Relaxed structures: amorphous SiO2/HfO2 with an oxide layer of 75% Lu and 25% Y

Each slab has the added oxide between SiO2 below and HfO2 above. Learned potentials melted, quenched and relaxed it. DFT then relaxed only its middle, for up to 12 steps.

A slab (Hf24Lu6O108Si24Y2), relaxed in r2SCAN:
164
Lattice="10.5 0 0 0 10.5 0 0 0 29" pbc="T T F"
O 5.556 5.339 5.186
O 2.915 6.08 5.213
O 3.831 10.454 5.225
O 4.749 7.971 5.307
O 6.627 9.704 5.329
O 1.243 9.675 5.46
O 7.293 3.114 5.738
Si 4.431 6.442 5.691
O 9.223 9.119 5.728
O 1.045 4.351 5.847
O 0.517 7.113 5.845
Si 5.069 9.499 5.765
Si 2.395 0.167 6.024
O 1.891 1.73 6.078
O 9.864 2.401 6.149
Si 1.555 5.878 6.102
Si 6.113 4.17 6.184
Si 0.204 8.68 6.237
Si 7.862 9.688 6.406
Si 0.844 2.901 6.583
Si 8.362 2.306 6.715
O 4.822 3.277 6.657
O 8.015 0.734 6.895
O 4.457 6.346 7.306
O 5.171 9.845 7.364
O 6.718 4.893 7.523
O 2.683 10.059 7.51
O 7.599 8.615 7.621
O 1.917 5.953 7.684
O 0.293 8.938 7.844
Si 4.509 2.993 8.236
O 8.348 3.036 8.186
O 0.941 3.118 8.196
Si 4.021 10.445 8.346
O 3.85 1.557 8.435
Si 3.371 5.82 8.368
Si 7.117 3.914 8.767
O 3.652 4.265 8.786
O 10.241 0.962 8.856
O 5.889 2.918 9.083
Si 8.036 8.213 9.119
Si 10.416 9.859 9.149
O 8.865 6.867 9.319
Si 0.386 2.329 9.51
O 8.955 9.425 9.711
O 3.536 6.577 9.795
O 4.312 9.726 9.753
O 6.6 8.18 9.882
O 7.372 4.751 10.109
O 1.047 9.708 10.291
O 9.909 3.303 10.399
O 1.507 1.778 10.555
Si 5.489 9.05 10.641
Y 9.499 5.66 10.89
Si 4.07 6.509 11.32
Si 1.309 0.381 11.437
O 6.201 10.208 11.495
Si 6.725 4.712 11.652
O 5.187 5.336 11.654
O 4.843 7.92 11.657
O 0.287 6.836 12.09
Lu 9.069 2.32 12.227
O 7.065 3.269 12.209
O 2.587 0.049 12.299
O 10.404 0.536 12.288
O 7.667 5.869 12.319
O 2.877 6.385 12.37
Si 6.684 10.318 13.048
Si 1.499 6.847 13.132
O 7.944 0.811 13.246
O 10.347 3.564 13.307
O 7.365 8.864 13.454
Lu 6.359 7.033 13.723
O 5.401 0.344 13.869
O 1.696 8.188 14.025
Lu 9.439 9.822 14.028
Lu 3.324 9.921 14.124
O 1.249 5.709 14.275
O 4.752 8.2 14.425
Si 0.335 4.412 14.56
O 5.595 4.316 14.842
Lu 5.132 2.202 14.917
O 0.749 10.391 15.072
O 3.263 1.345 15.263
O 9.5 4.901 15.379
O 9.668 8.154 15.514
O 1.338 3.684 15.676
O 8.268 10.307 15.815
O 6.563 6.864 15.864
O 3.703 6.022 16.054
Hf 1.036 8.593 16.07
O 3.03 9.045 16.219
Y 1.462 1.477 16.319
O 9.396 2.469 16.439
Hf 4.599 7.889 16.369
O 6.23 1.836 16.614
Hf 5.776 4.986 16.626
Si 9.088 4.083 16.706
Lu 7.997 8.318 16.888
Hf 2.327 5.038 16.954
Hf 7.948 1.197 17.096
O 7.575 4.337 17.149
O 1.208 6.759 17.301
O 4.17 3.718 17.413
O 5.75 9.254 17.443
O 1.016 10.012 17.67
O 10.117 4.479 17.908
O 5.166 6.512 18.016
O 1.754 2.834 18.36
O 8.978 7.161 18.355
O 8.258 9.991 18.445
O 8.697 2.076 19.029
O 2.739 5.247 18.97
Hf 0.098 6.509 19.01
O 3.372 8.55 19.196
Hf 5.076 9.852 19.203
O 3.508 0.801 19.286
Hf 3.638 3.283 19.252
Hf 0.012 2.994 19.357
Hf 1.858 9.907 19.442
Hf 4.275 6.567 19.718
O 6.362 0.793 19.973
O 0.72 8.213 20.002
Hf 8.421 0.395 20.067
O 0.384 0.997 20.069
O 4.959 4.617 20.062
O 5.685 8.146 20.124
O 0.339 4.749 20.163
O 2.114 2.904 21.685
O 7.364 2.905 21.683
O 2.115 6.405 21.687
O 7.365 6.406 21.685
O 2.118 9.899 21.69
O 7.366 9.902 21.686
O 4.837 2.913 21.879
O 10.087 2.903 21.877
O 4.836 6.415 21.881
O 10.088 6.408 21.881
O 4.837 9.91 21.881
O 10.089 9.904 21.881
Hf 0.703 1.155 22.168
Hf 5.952 1.161 22.167
Hf 0.702 4.656 22.168
Hf 5.952 4.663 22.167
Hf 0.706 8.156 22.173
Hf 5.955 8.162 22.169
Hf 3.367 2.911 23.269
Hf 8.615 2.904 23.268
Hf 3.367 6.411 23.273
Hf 8.617 6.405 23.27
Hf 3.37 9.909 23.274
Hf 8.618 9.904 23.27
O 2.071 1.161 23.643
O 7.32 1.159 23.642
O 2.071 4.661 23.643
O 7.321 4.659 23.641
O 2.076 8.155 23.648
O 7.325 8.156 23.643
O 4.513 1.162 23.692
O 9.762 1.155 23.692
O 4.513 4.662 23.693
O 9.762 4.653 23.691
O 4.519 8.163 23.7
O 9.767 8.156 23.698

A slab (Hf24Lu6O108Si24Y2), relaxed in r2SCAN:
164
Lattice="10.5 0 0 0 10.5 0 0 0 29" pbc="T T F"
O 7.792 6.409 5.292
O 9.318 0.576 5.405
O 6.5 4.325 5.445
O 5.131 6.697 5.4
O 0.735 9.336 5.429
O 4.4 3.028 5.482
O 9.634 3.344 5.575
O 7.236 1.981 5.73
O 1.735 3.892 5.667
O 2.828 7.731 5.689
O 10.344 5.91 5.783
Si 6.416 5.857 5.866
Si 5.953 2.95 6.046
O 9.013 8.357 6.045
Si 8.843 1.992 6.065
Si 9.833 9.723 6.141
Si 0.259 4.372 6.186
Si 9.035 6.769 6.247
Si 2.049 9.017 6.287
Si 3.193 3.701 6.395
O 2.794 10.474 6.394
Si 3.943 6.858 6.502
O 3.531 5.275 6.876
O 3.059 2.506 7.517
O 6.294 5.914 7.496
O 9.304 1.963 7.634
O 5.747 2.725 7.636
Si 2.815 0.906 7.747
O 4.352 7.884 7.739
O 9.842 10.011 7.742
O 0.318 4.396 7.813
O 8.743 6.346 7.82
O 1.593 8.544 7.769
O 1.346 0.961 8.438
Si 10.226 0.905 8.468
O 3.918 0.04 8.632
Si 7.461 5.685 8.598
O 7.516 4.09 8.915
Si 4.356 8.992 8.888
Si 6.135 3.246 9.117
O 1.601 6.378 9.067
Si 1.028 4.844 9.207
Si 1.713 7.947 9.273
O 2.386 3.971 9.404
O 5.829 8.83 9.439
O 4.991 4.19 9.791
O 7.22 6.606 9.91
O 9.729 0.748 10.011
O 6.5 1.986 10.035
O 3.2 8.447 9.956
Si 6.857 8.095 10.43
O 0.682 8.504 10.358
O 8.106 9.108 10.445
Si 3.523 4.109 10.544
O 0.139 4.706 10.524
Si 8.956 10.316 11.095
O 3.595 2.664 11.33
O 5.379 0.012 11.367
Si 6.391 1.208 11.437
O 3.05 5.23 11.591
O 7.946 0.861 11.902
O 6.097 7.92 11.863
Si 0.552 8.527 12.019
Lu 3.856 9.323 12.147
O 9.878 9.646 12.217
Lu 1.03 5.248 12.324
O 0.174 7.092 12.589
O 5.86 2.173 12.654
O 1.882 9.081 12.723
Si 4.24 2.234 12.754
O 3.437 0.853 13.152
Si 6.222 7.911 13.51
O 0.475 3.791 13.824
O 0.155 1.034 13.935
O 3.694 3.231 13.91
O 4.67 8.339 13.916
Y 8.753 2.273 13.961
O 6.765 6.48 13.972
O 7.182 9.052 14.08
Hf 1.804 1.983 14.171
O 7.383 3.929 14.211
Si 7.274 5.298 15.006
O 2.227 0.626 15.58
O 8.537 0.716 15.556
O 1.997 5.634 15.624
Lu 0.236 9.957 15.557
O 8.722 5.641 15.744
Y 3.66 9.494 15.709
O 9.382 3.003 15.849
Lu 3.708 4.347 15.773
O 1.846 3.062 15.896
Hf 0.23 4.475 15.923
Hf 7.463 9.626 15.968
O 6 5.394 16.12
O 5.581 10.433 16.149
O 1.699 8.45 16.244
O 9.238 8.625 16.198
O 0.23 0.641 17.366
Hf 9.04 1.811 17.438
O 3.891 2.891 17.425
Hf 2.083 6.903 17.429
O 6.944 8.004 17.402
O 4.064 8.058 17.384
Lu 8.979 6.99 17.52
Hf 1.953 1.709 17.559
O 7.143 2.726 17.563
O 3.674 5.558 17.609
O 0.311 5.895 17.599
Lu 5.469 1.281 17.84
O 0.296 3.257 17.763
Hf 5.452 6.565 17.77
O 3.26 0.13 17.934
O 7.807 0.092 17.988
O 8.662 5.133 18.829
O 5.624 5.036 19.037
Hf 7.207 3.786 19.229
Hf 3.706 3.99 19.212
Hf 3.782 9.141 19.183
Hf 7.205 9.127 19.233
O 2.195 7.816 19.314
O 5.486 10.21 19.282
Hf 0.045 4.413 19.352
O 1.957 4.907 19.368
O 2.24 2.335 19.457
O 8.992 2.598 19.498
O 5.481 7.717 19.525
O 8.804 7.919 19.468
O 5.433 2.579 19.606
O 0.227 0.716 21.134
O 3.724 0.717 21.134
O 7.225 0.717 21.136
O 0.227 5.967 21.126
O 3.728 5.968 21.126
O 7.229 5.968 21.128
O 0.227 3.243 21.324
O 3.724 3.242 21.321
O 7.226 3.244 21.323
O 0.227 8.494 21.323
O 3.732 8.495 21.323
O 7.23 8.497 21.32
Hf 1.975 2.125 21.616
Hf 5.474 2.128 21.613
Hf 8.975 2.128 21.615
Hf 1.979 7.379 21.606
Hf 5.48 7.379 21.607
Hf 8.977 7.379 21.609
Hf 0.228 4.715 22.711
Hf 3.726 4.715 22.709
Hf 7.227 4.716 22.711
Hf 0.228 9.963 22.718
Hf 3.729 9.963 22.717
Hf 7.229 9.963 22.717
O 1.975 0.756 23.092
O 5.472 0.76 23.09
O 8.979 0.758 23.09
O 1.977 3.566 23.141
O 5.475 3.57 23.135
O 8.976 3.568 23.138
O 1.976 6.008 23.079
O 5.477 6.011 23.081
O 8.98 6.009 23.083
O 1.98 8.813 23.137
O 5.482 8.816 23.139
O 8.975 8.815 23.142

A slab (Hf24Lu6O108Si24Y2), relaxed in r2SCAN:
164
Lattice="10.5 0 0 0 10.5 0 0 0 29" pbc="T T F"
O 3.676 7.601 5.204
O 3.082 10.198 5.338
O 5.307 5.463 5.419
O 2.122 2.226 5.5
O 2.661 4.949 5.494
O 0.123 4.007 5.696
O 5.762 9.239 5.711
Si 3.829 6.07 5.801
O 0.396 0.261 5.928
O 7.292 7.121 5.944
Si 4.127 9.036 5.883
O 7.866 4.524 5.953
O 8.358 9.813 6.008
Si 1.979 0.696 6.076
O 8.884 2.026 6.054
Si 1.704 3.715 6.057
Si 6.698 5.622 6.3
Si 9.169 3.607 6.378
Si 7.172 8.71 6.377
Si 9.377 0.523 6.506
O 3.804 6.419 7.384
O 4.008 9.13 7.5
O 2.336 0.606 7.671
O 1.901 3.538 7.66
O 6.119 5.39 7.852
O 9.402 3.874 7.963
O 7.287 8.563 8.011
O 9.405 0.626 8.133
O 8.967 6.445 8.247
Si 3.455 10.267 8.495
Si 4.685 5.792 8.575
Si 9.754 5.168 8.868
O 0.86 5.498 8.92
Si 8.414 7.812 8.921
O 4.608 0.813 9.018
Si 2.001 4.326 9.031
O 3.562 4.756 9.218
O 9.408 8.992 9.334
Si 8.895 0.03 9.529
O 7.274 0.288 9.689
O 2.759 9.678 9.809
O 5.216 6.339 10.026
Si 5.782 0.76 10.161
O 1.575 3.296 10.177
O 9.143 4.987 10.361
O 7.945 7.305 10.453
O 9.655 0.578 10.822
O 5.952 2.22 10.902
O 5.153 10.264 11.243
Si 9.071 6.361 11.262
Si 4.622 5.809 11.482
O 0.013 6.928 11.464
Si 1.335 3.109 11.76
O 3.437 6.778 11.822
Y 2.719 10.312 11.783
O 4.536 4.21 11.878
O 10.299 2.709 12.062
Si 5.678 3.052 12.239
Lu 5.735 8.532 12.245
Si 9.684 1.233 12.322
O 2.428 2.028 12.326
O 5.872 6.274 12.523
O 1.656 4.457 12.58
O 6.939 3.905 12.799
O 8.49 6.057 12.772
Lu 1.552 6.608 12.846
O 1.417 8.76 12.863
O 8.347 1.117 13.137
O 0.394 0.488 13.164
Si 7.093 5.436 13.275
O 4.038 9.28 13.335
O 5.06 2.225 13.515
O 7.204 8.905 13.472
Si 0.734 9.646 14.021
Lu 3.005 3.546 14.051
O 3.315 5.672 14.557
O 7.065 5.772 14.845
O 9.905 9.19 14.827
Lu 7.912 10.331 14.783
O 0.515 6.563 14.865
Si 3.612 9.577 14.86
O 2.02 9.959 14.995
Si 5.264 1.77 15.154
O 4.378 0.424 15.34
Lu 8.944 7.208 15.262
O 6.754 1.536 15.62
O 1.637 3.777 15.591
O 4.407 2.996 15.807
Lu 5.167 6.384 15.844
O 4.009 8.305 15.773
Hf 1.899 5.684 16.054
O 7.469 8.526 16.052
O 3.742 5.517 17.101
O 9.279 7.176 17.528
O 1.837 7.258 17.629
O 5.95 4.646 17.689
O 5.658 7.284 17.731
O 9.1 2.032 17.8
Hf 3.832 3.578 17.772
O 9.068 4.492 17.908
O 1.658 4.694 17.924
O 9.121 9.745 17.916
O 1.855 9.843 17.9
O 5.745 9.873 17.901
Y 3.808 8.643 17.995
Hf 7.334 8.554 18.029
Hf 7.365 3.252 18.249
Hf 0.287 8.513 18.225
O 2.322 2.24 18.262
Hf 0.269 3.229 18.298
O 5.28 2.265 18.383
Hf 5.587 5.928 19.297
Hf 1.953 0.618 19.404
Hf 5.713 0.614 19.425
Hf 9.068 0.652 19.375
Hf 9.101 5.914 19.35
Hf 2.119 6.01 19.397
O 7.401 7.037 19.48
O 3.817 7.112 19.592
O 0.268 1.799 19.705
O 7.398 1.817 19.662
O 3.848 4.518 19.711
O 0.312 7.09 19.68
O 3.815 10.215 19.782
O 0.236 4.499 19.907
O 7.326 4.516 19.86
O 0.301 9.784 19.889
O 7.371 9.799 19.858
O 2.073 0.466 21.52
O 5.573 0.469 21.514
O 9.064 0.468 21.516
O 2.075 5.718 21.524
O 5.577 5.721 21.526
O 9.066 5.719 21.528
O 2.078 3.189 21.713
O 5.574 3.192 21.718
O 9.073 3.192 21.716
O 2.076 8.439 21.715
O 5.579 8.438 21.718
O 9.075 8.439 21.715
Hf 0.326 4.306 22.005
Hf 3.826 4.305 22.006
Hf 7.324 4.309 22.009
Hf 0.325 9.554 22.001
Hf 3.828 9.553 21.999
Hf 7.326 9.555 22
Hf 2.075 1.716 23.103
Hf 5.574 1.715 23.102
Hf 9.072 1.718 23.102
Hf 2.077 6.969 23.107
Hf 5.578 6.968 23.112
Hf 9.075 6.969 23.111
O 0.318 0.421 23.472
O 3.828 0.419 23.472
O 7.32 0.422 23.474
O 0.326 2.862 23.525
O 3.823 2.861 23.532
O 7.324 2.864 23.532
O 0.327 5.672 23.479
O 3.826 5.671 23.481
O 7.323 5.672 23.49
O 0.326 8.114 23.53
O 3.826 8.113 23.53
O 7.328 8.117 23.534

A slab (Hf24Lu6O108Si24Y2), relaxed in r2SCAN:
164
Lattice="10.5 0 0 0 10.5 0 0 0 29" pbc="T T F"
O 2.317 4.683 5.118
O 4.77 3.497 5.311
O 10.159 4.002 5.28
O 4.715 6.122 5.389
O 7.372 3.883 5.67
Si 3.841 4.795 5.71
O 1.594 2.268 5.892
Si 1.159 3.825 5.907
O 6.919 7.622 5.922
O 6.469 1.469 6.144
Si 6.066 3.047 6.194
Si 8.874 3.632 6.232
O 2.811 0.039 6.264
O 8.157 9.908 6.265
Si 5.41 7.195 6.399
O 8.982 2.022 6.525
O 4.389 8.449 6.467
O 9.612 7.793 6.679
Si 7.846 0.887 6.821
Si 8.081 8.376 6.806
Si 2.26 1.358 7.041
Si 3.17 9.232 7.157
O 3.602 4.779 7.31
O 1.856 8.238 7.324
O 1.033 4.197 7.493
O 8.996 4.578 7.555
O 5.712 3.369 7.766
Si 0.318 7.854 7.8
O 3.384 2.216 7.853
O 5.585 6.609 7.914
O 1.217 0.791 8.143
Si 4.162 3.597 8.252
O 7.768 0.681 8.407
Si 10.361 4.846 8.407
O 7.567 8.204 8.366
O 3.718 9.927 8.534
O 0.245 6.421 8.573
O 10.392 9.069 8.776
Si 6.705 6.998 9.075
Si 0.402 0.043 9.278
O 7.571 5.652 9.508
O 4.232 3.723 9.804
Si 8.125 1.319 9.885
O 9.997 4.412 9.906
O 9.737 0.878 10.007
O 7.924 2.96 10.021
Si 3.22 9.76 10.135
Si 8.393 4.497 10.319
O 6.07 7.67 10.357
O 1.542 10.125 10.391
O 4.044 0.338 10.947
O 3.164 8.308 10.864
O 7.265 0.702 11.072
Si 4.344 4.051 11.343
O 2.793 4.527 11.642
O 5.274 5.296 11.733
Lu 0.596 8.496 11.825
O 8.387 4.954 11.895
O 9.17 7.583 11.95
Lu 4.873 7.473 11.958
Lu 5.542 0.807 12.193
O 4.899 2.888 12.329
O 1.33 6.729 12.589
Si 8.443 6.377 12.718
Si 2.387 5.527 12.821
O 5.16 9.18 13.294
O 6.923 6.537 13.425
O 3.675 6.234 13.534
O 0.809 9.31 13.742
O 1.601 4.712 13.945
Y 5.322 4.785 13.985
O 9.264 6.214 14.177
O 5.111 0.776 14.528
Si 4.672 9.667 14.748
Lu 0.711 6.585 14.79
O 9.901 3.072 14.864
O 3.801 3.168 14.987
O 3.089 9.647 15.013
O 6.42 2.99 15.085
Si 1.461 9.768 15.158
Lu 1.467 3.184 15.323
Si 5.011 2.184 15.383
Y 7.619 6.747 15.563
O 1.118 0.754 15.775
O 8.206 8.796 15.854
Hf 8.411 3.053 15.98
O 5.384 8.933 16.032
O 8.398 1.045 16.148
O 5.583 5.731 16.075
O 1.013 8.455 16.133
O 0.746 5.042 16.245
O 7.915 4.869 16.695
Si 8.467 10.079 16.701
O 4.864 1.677 16.902
O 9.736 9.895 17.746
O 1.843 3.116 17.847
O 9.675 3.133 17.764
Lu 0.549 1.292 17.949
Hf 6.138 5.109 17.874
O 7.276 6.932 17.923
Hf 5.928 8.463 17.89
O 9.92 6.704 17.985
O 7.291 10.157 17.96
O 1.944 6.567 18.114
O 1.862 10.06 18.144
O 6.882 3.028 18.177
Hf 0.511 4.907 18.156
Hf 0.774 8.282 18.211
Hf 5.869 1.247 18.52
O 4.837 7.012 18.632
O 4.857 9.851 18.823
O 4.309 4.564 18.942
Hf 3.012 3.14 19.504
Hf 8.479 3.128 19.511
Hf 8.554 6.677 19.545
O 9.594 1.339 19.608
Hf 3.239 6.408 19.558
Hf 3.095 10.287 19.631
O 4.323 1.618 19.677
O 9.627 4.838 19.721
Hf 8.63 10.05 19.678
O 9.867 8.433 19.834
O 7.133 5.035 19.905
O 1.829 1.408 20.019
O 1.882 4.822 20.029
O 2.247 8.334 19.98
O 7.21 8.438 20.012
O 7.159 1.304 20.109
O 3.082 3.138 21.694
O 8.332 3.135 21.697
O 3.077 6.645 21.692
O 8.329 6.634 21.696
O 3.084 10.136 21.69
O 8.335 10.13 21.698
O 0.556 3.138 21.886
O 5.809 3.137 21.891
O 0.553 6.639 21.885
O 5.804 6.637 21.888
O 0.558 10.137 21.885
O 5.809 10.136 21.89
Hf 1.674 1.387 22.175
Hf 6.924 1.386 22.183
Hf 1.671 4.89 22.176
Hf 6.921 4.888 22.182
Hf 1.673 8.388 22.174
Hf 6.922 8.386 22.181
Hf 4.337 3.136 23.278
Hf 9.589 3.135 23.279
Hf 4.334 6.638 23.276
Hf 9.587 6.636 23.278
Hf 4.337 10.135 23.275
Hf 9.592 10.133 23.277
O 3.045 1.389 23.647
O 3.042 4.892 23.647
O 3.044 8.393 23.648
O 0.238 1.385 23.698
O 5.485 1.386 23.704
O 8.298 1.388 23.653
O 0.235 4.887 23.701
O 5.482 4.887 23.704
O 8.295 4.888 23.652
O 0.237 8.387 23.701
O 5.485 8.384 23.703
O 8.295 8.385 23.654

A slab (Hf24Lu6O108Si24Y2), relaxed in r2SCAN:
164
Lattice="10.5 0 0 0 10.5 0 0 0 29" pbc="T T F"
O 1.498 8.148 5.136
O 9.318 9.075 5.238
O 4.139 8.991 5.266
O 6.758 9.815 5.506
O 3.448 6.298 5.556
Si 2.994 7.885 5.739
Si 0.307 8.926 5.927
O 0.81 10.486 6.031
Si 5.265 9.789 6.192
Si 8.231 9.89 6.164
O 5.073 0.924 6.367
O 8.931 0.849 6.556
O 4.364 3.748 6.597
O 0.397 2.699 6.809
Si 3.603 5.219 6.817
Si 0.012 1.104 6.919
Si 4.455 2.186 7.204
O 2.082 4.79 7.247
O 2.825 8.132 7.347
O 10.45 8.149 7.346
O 2.952 1.601 7.402
O 5.263 8.869 7.569
O 8.076 9.159 7.597
Si 1.056 3.74 7.917
O 4.382 6.175 7.925
O 8.307 6.559 8.017
Si 4.171 7.804 8.205
Si 9.045 8.014 8.175
O 0.596 0.721 8.417
O 5.297 2.321 8.602
Si 2.056 1.378 8.735
O 6.665 4.502 8.718
O 10.365 4.466 8.724
O 1.783 2.921 9.14
Si 7.588 5.755 9.289
Si 5.558 3.673 9.533
O 9.361 8.104 9.738
O 3.938 8.243 9.719
O 2.893 0.583 9.841
O 9.186 2.355 10.136
O 4.285 4.545 10.084
Si 9.826 3.86 10.164
O 8.637 4.962 10.418
O 6.792 6.596 10.366
O 1.34 8.566 10.427
Si 10.288 8.814 10.828
O 6.286 3.185 10.914
Si 2.85 8.22 10.914
O 9.777 10.337 10.878
Si 9.049 1.212 11.329
O 0.453 3.867 11.331
Si 3.235 0.609 11.426
Si 3.847 5.276 11.535
O 2.968 6.695 11.46
O 7.421 0.935 11.624
O 4.769 1.087 11.679
Si 6.147 1.918 11.9
O 3.204 9.525 11.898
O 2.179 1.668 12.077
O 2.861 4.191 12.218
O 10.079 8.038 12.238
Si 1.587 3.208 12.32
Lu 7.112 5.534 12.27
O 5.089 5.506 12.485
O 9.764 1.743 12.624
O 6.117 2.617 13.368
O 7.673 7.332 13.395
Si 9.185 7.947 13.585
O 1.094 3.364 13.857
O 8.212 4.574 13.916
Y 6.358 9.185 14.075
O 8.842 9.44 14.092
Y 9.435 2.86 14.378
O 7.73 1.108 14.642
O 9.971 7.001 14.653
O 4.824 7.992 14.741
O 5.201 0.675 14.813
Si 6.325 1.881 14.823
Lu 1.85 4.35 15.603
Lu 8.162 5.727 15.632
O 6.018 5.811 15.615
O 3.115 6.167 15.626
Lu 1.322 7.825 15.639
Si 4.713 6.732 15.752
O 10.139 4.371 16.012
Hf 8.79 10.378 15.955
O 6.452 2.795 16.136
O 7.026 9.164 16.093
O 2.663 9.316 16.085
Lu 3.714 0.638 16.262
O 9.703 1.697 16.341
O 10.192 9.045 16.348
O 2.692 2.598 16.379
O 4.838 7.267 17.393
Hf 9.949 3.314 17.745
O 8.045 4.655 17.72
O 1.118 7.23 17.706
O 1.487 4.559 17.827
O 8.32 7.333 17.828
O 4.657 1.883 17.91
O 4.807 9.844 17.889
Hf 6.537 8.531 17.993
O 8.332 9.976 18.006
O 4.686 4.415 18.112
Hf 6.43 3.212 18.186
Lu 3.042 8.523 18.154
O 1.25 9.771 18.247
Hf 10.048 8.588 18.343
Hf 2.981 3.158 18.387
O 8.402 2.283 18.577
O 0.89 2.2 18.654
Hf 1.242 5.852 19.406
Hf 8.244 5.884 19.392
Hf 4.746 0.579 19.533
Hf 4.758 5.851 19.5
O 6.416 7.04 19.479
Hf 1.375 0.573 19.643
Hf 8.074 0.647 19.623
O 3.038 6.915 19.553
O 6.356 1.796 19.748
O 9.964 4.521 19.721
O 10.031 7.078 19.743
O 3.073 1.739 19.831
O 6.56 4.526 19.938
O 6.525 9.726 19.882
O 2.917 4.471 20.026
O 3.085 9.741 20.021
O 9.939 10.048 20.005
O 4.733 0.416 21.645
O 1.249 5.673 21.646
O 4.749 5.669 21.649
O 1.248 0.424 21.651
O 8.253 0.418 21.65
O 8.231 5.672 21.651
O 1.243 3.15 21.848
O 4.742 3.14 21.832
O 8.238 3.146 21.838
O 1.248 8.396 21.838
O 4.746 8.392 21.84
O 8.249 8.396 21.848
Hf 2.996 4.263 22.129
Hf 6.488 4.265 22.133
Hf 9.99 4.261 22.131
Hf 2.997 9.514 22.131
Hf 6.496 9.507 22.13
Hf 9.999 9.515 22.137
Hf 1.244 1.677 23.235
Hf 4.74 1.676 23.227
Hf 8.241 1.679 23.229
Hf 1.248 6.929 23.229
Hf 4.745 6.925 23.233
Hf 8.244 6.925 23.235
O 2.992 0.385 23.607
O 6.49 0.385 23.593
O 9.998 0.387 23.608
O 2.997 5.636 23.601
O 6.49 5.633 23.611
O 9.993 5.636 23.597
O 2.997 2.828 23.657
O 6.487 2.826 23.657
O 9.986 2.826 23.657
O 2.995 8.078 23.659
O 6.494 8.075 23.66
O 10 8.075 23.66

A slab (Hf24Lu6O108Si24Y2), relaxed in r2SCAN:
164
Lattice="10.5 0 0 0 10.5 0 0 0 29" pbc="T T F"
O 9.98 6.447 5.164
O 8.835 9.25 5.185
O 1.002 4.284 5.51
O 8.344 1.584 5.591
Si 9.176 7.733 5.803
O 3.7 4.014 5.928
O 8.813 4.104 5.906
O 4.013 0.08 5.966
O 2.123 1.965 6.031
Si 10.143 5.045 6.005
O 7.734 7.048 5.995
O 5.351 8.254 5.958
Si 8.335 0.041 6.114
O 6.27 3.27 6.176
Si 2.203 3.553 6.336
Si 7.845 2.907 6.427
O 1.362 9.98 6.39
O 5.545 5.747 6.546
O 6.756 10.362 6.453
Si 2.582 0.539 6.618
Si 5.262 9.753 6.582
Si 5.084 4.227 6.744
Si 6.294 7.138 6.676
O 10.095 8.07 7.099
O 9.394 0.018 7.369
Si 0.196 9.522 7.455
O 10.331 5.324 7.607
O 1.98 3.914 7.924
O 7.871 2.614 8.042
O 2.798 0.661 8.217
O 6.611 7.559 8.223
O 4.989 9.603 8.169
O 4.756 4.007 8.314
Si 0.583 4.335 8.653
O 10.26 2.956 8.826
O 0.914 9.46 8.903
Si 5.728 8.563 9.169
Si 8.732 2.874 9.361
Si 2.025 0.016 9.492
Si 4.989 3.508 9.822
O 8.343 4.352 10.022
O 4.639 7.691 10.043
O 1.117 4.825 10.071
O 6.685 9.417 10.138
O 5.799 2.225 10.199
O 1.957 7.251 10.321
O 8.654 1.639 10.37
O 3.034 9.626 10.382
O 1.385 1.099 10.517
Si 3.256 8.096 10.773
Si 1.036 6.111 11.002
O 4.535 4.252 11.126
O 9.927 6.404 11.051
Si 8.936 5.113 11.341
Si 6.772 9.55 11.746
O 3.61 1.333 11.915
Si 8.41 1.371 11.935
Si 2.043 1.321 12.02
O 9.836 3.987 12.032
O 8.262 10.208 12.116
O 6.568 8.015 12.241
O 7.8 5.689 12.321
O 3.278 7.995 12.441
O 5.729 0.003 12.467
Lu 5.28 2.485 12.5
O 1.645 5.896 12.495
O 7.358 2.302 12.622
O 9.799 1.519 12.79
O 1.506 2.679 12.78
O 1.721 0.033 12.978
Si 10.457 3.006 13.149
Si 7.444 7.03 13.158
Si 2.274 7.07 13.434
Y 10.296 9.731 13.682
Lu 4.011 10.059 13.674
O 8.639 7.941 13.77
O 1.081 7.899 14.095
O 4.118 1.486 14.536
O 6.585 6.499 14.459
O 10.204 3.721 14.556
O 3.184 6.516 14.623
O 6.093 3.347 14.917
O 5.418 8.793 15.017
O 0.014 0.904 15.129
O 2.57 9.56 15.356
Y 7.586 8.662 15.64
Lu 2.14 1.144 15.723
O 2.718 3.411 15.714
Hf 4.743 7.057 15.724
Lu 7.12 4.888 15.806
O 9.966 9.085 15.968
Hf 4.56 2.845 16.062
Lu 0.931 4.327 16.117
Hf 1.321 8.405 16.358
O 5.186 5.278 16.746
Hf 9.792 0.622 16.927
O 0.935 6.347 16.86
O 3.932 1.052 17.045
O 7.187 7.142 17.026
O 7.851 10.242 17.004
O 0.568 2.498 17.246
O 3.777 7.814 17.262
O 1.209 0 17.448
O 8.422 4.823 17.491
O 8.286 1.928 17.781
O 4.813 3.077 18.123
O 1.157 8.236 18.436
O 2.291 4.617 18.602
Hf 7.817 6.42 18.762
O 5.749 9.947 18.816
Hf 7.634 0.256 18.921
Hf 4.468 1.201 18.899
Hf 1.027 6.264 18.904
Lu 4.654 4.967 18.992
O 9.588 10.146 19.002
Hf 1.107 3.071 19.113
Hf 8.387 3.45 19.059
Hf 4.392 8.416 19.078
O 10.229 4.56 19.169
O 6.809 4.747 19.382
Hf 1.088 9.902 19.395
O 3.142 9.946 19.41
O 9.624 6.998 19.578
O 6.036 7.173 19.556
O 6.468 1.776 19.662
O 2.673 1.9 19.662
O 9.873 2.074 19.742
O 2.972 6.912 19.691
O 1.049 3.282 21.264
O 4.547 3.281 21.267
O 8.052 3.285 21.27
O 1.053 8.531 21.276
O 4.562 8.535 21.275
O 8.058 8.536 21.28
O 1.054 0.757 21.458
O 4.553 0.758 21.465
O 8.054 0.762 21.471
O 1.054 6.01 21.463
O 4.553 6.011 21.462
O 8.053 6.012 21.469
Hf 2.802 1.876 21.749
Hf 6.302 1.877 21.756
Hf 9.805 1.877 21.752
Hf 2.804 7.127 21.757
Hf 6.305 7.128 21.761
Hf 9.805 7.13 21.762
Hf 1.051 4.54 22.847
Hf 4.55 4.541 22.849
Hf 8.052 4.542 22.854
Hf 1.056 9.795 22.854
Hf 4.555 9.793 22.856
Hf 8.055 9.794 22.861
O 2.8 3.251 23.217
O 6.301 3.251 23.223
O 9.802 3.253 23.221
O 2.807 8.502 23.226
O 6.305 8.504 23.231
O 9.805 8.503 23.234
O 2.802 0.444 23.28
O 6.302 0.444 23.285
O 9.808 0.445 23.282
O 2.802 5.691 23.278
O 6.299 5.691 23.285
O 9.804 5.692 23.282
